Relaxed point defects in Ir15Ga16 (R-3m)

Each is one defect in a periodic cell, named by the atoms that it adds and removes. Nearby atoms may have rearranged, and its site needn't be the most stable one. Unless it was free, the lattice is the bulk crystal's, which may come from another functional.

One Ir vacancy (Ga64Ir59), relaxed in r2SCAN:
123
Lattice="8.526 0 0 -4.263 7.3837 0 17.052 -9.845 27.8658" pbc="T T T"
Ga 0 2.462 0.728
Ga 4.263 2.461 0.728
Ga -2.131 6.153 0.728
Ga 2.131 6.153 0.728
Ir 2.132 1.231 1.792
Ir 6.394 1.231 1.792
Ir 0 4.922 1.793
Ir 4.263 4.922 1.792
Ga 4.263 0 2.346
Ga 8.526 0 2.343
Ga 2.132 3.692 2.346
Ga 6.394 3.692 2.346
Ir 6.395 -1.23 3.514
Ir 10.657 -1.23 3.514
Ir 4.263 2.461 3.515
Ir 8.526 2.46 3.514
Ga 2.132 1.231 4.319
Ga 6.394 1.231 4.319
Ga 0 4.922 4.319
Ga 4.263 4.922 4.319
Ir 4.263 0.002 5.223
Ir 8.526 0 5.224
Ir 2.133 3.691 5.223
Ir 6.393 3.691 5.223
Ga 6.393 -1.232 6.055
Ga 10.659 -1.232 6.055
Ga 4.263 2.461 6.066
Ga 8.526 2.463 6.055
Ir 8.526 -2.462 6.97
Ir 2.132 1.231 6.97
Ir 6.394 1.231 6.97
Ir 0 4.922 6.964
Ga 4.263 0.003 7.812
Ga 8.526 0 7.804
Ga 2.134 3.69 7.812
Ga 6.392 3.69 7.812
Ir 6.382 -1.238 8.696
Ir 10.67 -1.238 8.696
Ir 4.263 2.461 8.725
Ir 8.526 2.475 8.696
Ga 8.526 -2.464 9.573
Ga 12.789 -2.461 9.586
Ga 6.392 1.232 9.573
Ga 10.66 1.232 9.573
Ir 4.263 0.001 10.449
Ir 8.526 0 10.398
Ir 2.133 3.691 10.449
Ir 6.393 3.691 10.449
Ga 6.386 -1.236 11.324
Ga 10.666 -1.236 11.324
Ga 8.526 2.471 11.324
Ga 4.263 2.461 11.475
Ir 12.789 -2.461 12.208
Ir 8.526 -2.444 12.178
Ir 6.41 1.222 12.178
Ir 10.642 1.222 12.178
Ga 10.549 -3.754 13.112
Ga 15.029 -3.754 13.112
Ga 8.526 0 13.061
Ga 12.789 0.125 13.112
Ir 12.789 -4.922 13.933
Ir 6.395 -1.231 13.933
Ir 10.658 -1.231 13.933
Ga 8.526 -2.586 14.754
Ga 12.789 -2.461 14.805
Ga 6.286 1.293 14.754
Ga 10.766 1.293 14.754
Ir 10.673 -3.683 15.688
Ir 14.905 -3.683 15.688
Ir 8.526 0 15.657
Ir 12.789 -0.017 15.688
Ga 17.052 -4.922 16.391
Ga 12.789 -4.932 16.542
Ga 10.649 -1.226 16.542
Ga 14.929 -1.226 16.542
Ir 14.922 -6.153 17.417
Ir 19.183 -6.153 17.417
Ir 17.052 -2.462 17.417
Ir 12.789 -2.461 17.468
Ga 10.655 -3.693 18.292
Ga 14.923 -3.693 18.292
Ga 8.526 0 18.28
Ga 12.789 0.002 18.292
Ir 17.052 -4.922 19.14
Ir 12.789 -4.936 19.17
Ir 10.645 -1.224 19.17
Ir 14.933 -1.224 19.17
Ga 14.923 -6.152 20.054
Ga 19.181 -6.152 20.054
Ga 12.789 -2.461 20.062
Ga 17.052 -2.464 20.054
Ir 17.052 -7.383 20.895
Ir 21.315 -7.384 20.902
Ir 10.657 -3.692 20.895
Ir 14.921 -3.692 20.895
Ga 12.789 -4.924 21.811
Ga 17.052 -4.922 21.8
Ga 10.656 -1.23 21.811
Ga 14.922 -1.23 21.811
Ir 14.922 -6.152 22.643
Ir 19.182 -6.152 22.643
Ir 12.789 -2.461 22.642
Ir 17.052 -2.463 22.643
Ga 17.052 -7.383 23.547
Ga 21.315 -7.384 23.547
Ga 14.921 -3.692 23.547
Ga 19.183 -3.692 23.547
Ir 12.789 -4.922 24.352
Ir 17.052 -4.922 24.35
Ir 10.658 -1.231 24.352
Ir 14.92 -1.231 24.352
Ga 14.921 -6.153 25.52
Ga 19.183 -6.153 25.52
Ga 12.789 -2.461 25.523
Ga 17.052 -2.461 25.52
Ir 17.052 -7.384 26.074
Ir 21.315 -7.384 26.073
Ir 14.921 -3.692 26.074
Ir 19.183 -3.692 26.074
Ga 19.184 -8.614 27.138
Ga 23.446 -8.614 27.138
Ga 17.052 -4.922 27.137
Ga 21.315 -4.923 27.138
